Relaxed crystal structures

Ti2AuN (P63/mmc), relaxed in r2SCAN+rVV10:
{"group": "P6_3/mmc", "cell": {"a": 3.015, "c": 13.424}, "sites": [["Ti", "4f", "1/3", "2/3", 0.0842], ["Au", "2d", "1/3", "2/3", 0.75], ["N", "2a", 0, 0, 0]]}

Au2SnSb3 (R-3), relaxed in r2SCAN+rVV10:
{"group": "R-3", "cell": {"a": 9.453, "c": 11.574}, "sites": [["Au", "3a", 0, 0, 0], ["Au", "9e", 0.5, 0, 0], ["Sn", "6c", 0, 0, 0.3752], ["Sb", "18f", 0.9171, 0.3324, 0.2066]]}

PdAu2Cd (P4/mmm), relaxed in LDA:
{"group": "P4/mmm", "cell": {"a": 3.982, "c": 4.087}, "sites": [["Cd", "1a", 0, 0, 0], ["Pd", "1c", 0.5, 0.5, 0], ["Au", "2e", 0, 0.5, 0.5]]}

RhAu3Sn4 (P-3m1), relaxed in r2SCAN+rVV10:
{"group": "P-3m1", "cell": {"a": 4.193, "c": 11.237}, "sites": [["Rh", "1a", 0, 0, 0], ["Au", "2c", 0, 0, 0.2434], ["Au", "1b", 0, 0, 0.5], ["Sn", "2d", "1/3", "2/3", 0.1061], ["Sn", "2d", "1/3", "2/3", 0.6274]]}

RhAu3Sn4 (P2/m), relaxed in r2SCAN+rVV10:
{"group": "P2/m", "cell": {"a": 5.567, "b": 4.232, "c": 7.259, "beta": 90.78}, "sites": [["Rh", "1a", 0, 0, 0], ["Au", "1d", 0.5, 0, 0], ["Au", "1f", 0, 0.5, 0.5], ["Au", "1h", 0.5, 0.5, 0.5], ["Sn", "2m", 0.2424, 0, 0.3254], ["Sn", "2n", 0.227, 0.5, 0.8479]]}

Ti2NbAu (P42/mmc), relaxed in LDA:
{"group": "P4_2/mmc", "cell": {"a": 5.035, "c": 5.075}, "sites": [["Nb", "2e", 0, 0, 0.25], ["Au", "2c", 0, 0.5, 0], ["Ti", "4k", 0.2499, 0.5, 0.5]]}

Ti2VAu (P42/mmc), relaxed in r2SCAN+rVV10:
{"group": "P4_2/mmc", "cell": {"a": 5.008, "c": 5.014}, "sites": [["V", "2e", 0, 0, 0.25], ["Au", "2c", 0, 0.5, 0], ["Ti", "4k", 0.2487, 0.5, 0.5]]}

Ti2VAu (P42/mmc), relaxed in LDA:
{"group": "P4_2/mmc", "cell": {"a": 4.911, "c": 4.907}, "sites": [["V", "2e", 0, 0, 0.25], ["Au", "2c", 0, 0.5, 0], ["Ti", "4k", 0.2461, 0.5, 0.5]]}

Zr2NbAu (P42/mmc), relaxed in LDA:
{"group": "P4_2/mmc", "cell": {"a": 5.321, "c": 5.283}, "sites": [["Nb", "2e", 0, 0, 0.25], ["Au", "2c", 0, 0.5, 0], ["Zr", "4k", 0.2459, 0.5, 0.5]]}

Sc2TcAu (Fm-3m), relaxed in LDA:
{"group": "Fm-3m", "cell": {"a": 6.443}, "sites": [["Au", "4a", 0, 0, 0], ["Tc", "4b", 0.5, 0.5, 0.5], ["Sc", "8c", 0.25, 0.25, 0.25]]}

Ti2NbAu (P42/mmc), relaxed in r2SCAN+rVV10:
{"group": "P4_2/mmc", "cell": {"a": 5.116, "c": 5.126}, "sites": [["Nb", "2e", 0, 0, 0.25], ["Au", "2c", 0, 0.5, 0], ["Ti", "4k", 0.2496, 0.5, 0.5]]}

Ti5MoAu2 (P-4m2), relaxed in r2SCAN+rVV10:
{"group": "P-4m2", "cell": {"a": 5.055, "c": 5.039}, "sites": [["Mo", "1a", 0, 0, 0], ["Ti", "1d", 0, 0, 0.5], ["Au", "2g", 0, 0.5, 0.7351], ["Ti", "4k", 0.2488, 0.5, 0.2395]]}
